Relaxed structures: Fm-3m CaTe(100) on P-3m1 Nd2O3(0001)

3 cells of CaTe(100) on 5 of Nd2O3(0001), with [001] along [1-100]; the film is strained by +4.6% and +0.7% in the plane and −0.7% along its normal. The learned potential PET-MAD placed the film on the substrate, for up to three pairs of terminations. DFT then relaxed up to 6 Å on each side of the interface, with the rest of the substrate held and the rest of the film rigid, and the same atoms of each slab alone.

The interface (18 Ca, 40 Nd, 60 O and 18 Te atoms), relaxed in r2SCAN+rVV10:
136
Lattice="0 6.6531 0 -9.6029 -3.3266 0 0 0 56" pbc="T T F"
O -5.762 -1.111 7.423
O -7.683 2.216 7.423
O -3.842 2.216 7.423
O 0 2.216 7.423
O -1.921 5.543 7.423
Nd -7.684 -2.221 8.105
Nd -5.763 1.106 8.105
Nd -1.922 1.106 8.105
Nd -3.843 4.432 8.105
Nd -0.001 4.432 8.105
O -9.6 -3.32 9.674
O -7.679 0.006 9.674
O -3.838 0.006 9.674
O -5.758 3.333 9.674
O -1.917 3.333 9.674
Nd -5.764 -1.11 11.207
Nd -7.685 2.217 11.207
Nd -3.843 2.217 11.207
Nd -0.002 2.217 11.207
Nd -1.923 5.543 11.207
O -7.681 -2.217 11.902
O -9.601 1.11 11.902
O -5.76 1.11 11.902
O -1.919 1.11 11.902
O -3.839 4.436 11.902
O -5.762 -1.109 13.712
O -7.682 2.218 13.712
O -3.841 2.218 13.712
O 0 2.218 13.712
O -1.921 5.544 13.712
Nd -7.682 -2.218 14.355
Nd -5.762 1.109 14.355
Nd -1.921 1.109 14.355
Nd -3.841 4.435 14.355
Nd 0 4.435 14.355
O -7.682 0 15.832
O -3.841 0 15.832
O 0 0 15.832
O -5.762 3.327 15.832
O -1.921 3.327 15.832
Nd -5.762 -1.109 17.309
Nd -7.682 2.218 17.309
Nd -3.841 2.218 17.309
Nd 0 2.218 17.309
Nd -1.921 5.544 17.309
O -7.682 -2.218 17.952
O -5.762 1.109 17.952
O -1.921 1.109 17.952
O -3.841 4.435 17.952
O 0 4.435 17.952
O -5.762 -1.109 19.696
O -7.682 2.218 19.696
O -3.841 2.218 19.696
O 0 2.218 19.696
O -1.921 5.544 19.696
Nd -7.682 -2.218 20.338
Nd -5.762 1.109 20.338
Nd -1.921 1.109 20.338
Nd -3.841 4.435 20.338
Nd 0 4.435 20.338
O -7.682 0 21.816
O -3.841 0 21.816
O 0 0 21.816
O -5.762 3.327 21.816
O -1.921 3.327 21.816
Nd -5.762 -1.109 23.293
Nd -7.682 2.218 23.293
Nd -3.841 2.218 23.293
Nd 0 2.218 23.293
Nd -1.921 5.544 23.293
O -7.682 -2.218 23.935
O -5.762 1.109 23.935
O -1.921 1.109 23.935
O -3.841 4.435 23.935
O 0 4.435 23.935
O -7.683 2.188 25.605
O -9.548 -1.194 25.739
O -5.817 -1.194 25.739
O -3.86 2.309 25.796
O -1.903 5.636 25.796
Nd -9.575 1.078 26.318
Nd -5.79 1.078 26.318
Nd -7.683 -2.36 26.374
Nd -1.945 1.224 26.409
Nd -3.817 4.55 26.409
O -4.203 0.154 27.749
O -1.56 3.48 27.748
O -9.275 2.896 28.025
O -6.092 2.896 28.026
O -7.684 -0.139 28.155
O -1.882 1.052 28.887
O -3.882 4.377 28.888
Nd -3.931 2.09 29.137
Nd -1.833 5.418 29.135
Nd -9.586 -1.163 29.409
Nd -5.782 -1.165 29.409
Nd -7.683 2.07 29.529
O -7.685 -2.355 30.339
O -5.367 0.873 30.389
O -0.402 4.2 30.39
Te -1.353 0.88 32.338
Te -4.419 4.207 32.339
Ca -4.651 0.866 32.527
Ca -1.121 4.192 32.526
Ca -7.687 -2.374 32.573
Te -7.687 0.95 32.75
Te -7.689 -2.411 35.728
Te -4.466 0.89 35.704
Ca -1.291 0.89 35.658
Ca -4.484 4.216 35.658
Te -1.308 4.217 35.704
Ca -7.689 0.914 35.785
Ca -7.689 -2.43 38.858
Te -7.689 0.896 38.858
Ca -4.488 0.896 38.858
Te -1.287 0.896 38.858
Te -4.488 4.223 38.858
Ca -1.287 4.223 38.858
Te -7.689 -2.43 42.014
Ca -7.689 0.896 42.014
Te -4.488 0.896 42.014
Ca -1.287 0.896 42.014
Ca -4.488 4.223 42.014
Te -1.287 4.223 42.014
Te -7.684 0.898 45.145
Te -1.282 0.898 45.145
Te -4.483 4.224 45.145
Ca -7.68 -2.424 45.194
Ca -4.479 0.902 45.194
Ca -1.278 4.229 45.194
Ca -7.683 0.898 48.213
Ca -1.281 0.898 48.213
Ca -4.482 4.225 48.213
Te -7.685 -2.428 48.369
Te -4.484 0.899 48.369
Te -1.283 4.225 48.369

The strained slab of Fm-3m CaTe(100) alone (18 Ca and 18 Te atoms), relaxed in r2SCAN+rVV10:
36
Lattice="0 6.6531 0 -9.6029 -3.3266 0 0 0 30.24" pbc="T T F"
Te -7.696 0.856 7.189
Te -1.293 0.858 7.189
Te -4.494 4.186 7.189
Ca -7.692 -2.472 7.349
Ca -4.492 0.854 7.345
Ca -1.292 4.187 7.347
Te -7.697 -2.469 10.412
Ca -7.697 0.857 10.357
Te -4.496 0.858 10.411
Ca -1.294 0.856 10.359
Ca -4.495 4.182 10.361
Te -1.296 4.184 10.41
Ca -7.699 -2.471 13.54
Te -7.699 0.856 13.54
Ca -4.498 0.856 13.54
Te -1.297 0.856 13.54
Te -4.498 4.183 13.54
Ca -1.297 4.183 13.54
Te -7.699 -2.471 16.697
Ca -7.699 0.856 16.697
Te -4.498 0.856 16.697
Ca -1.297 0.856 16.697
Ca -4.498 4.183 16.697
Te -1.297 4.183 16.697
Te -7.695 0.858 19.828
Te -1.293 0.858 19.828
Te -4.494 4.184 19.828
Ca -7.691 -2.464 19.876
Ca -4.49 0.862 19.876
Ca -1.289 4.189 19.876
Ca -7.694 0.858 22.896
Ca -1.292 0.858 22.896
Ca -4.493 4.185 22.896
Te -7.695 -2.468 23.051
Te -4.494 0.859 23.051
Te -1.293 4.185 23.051
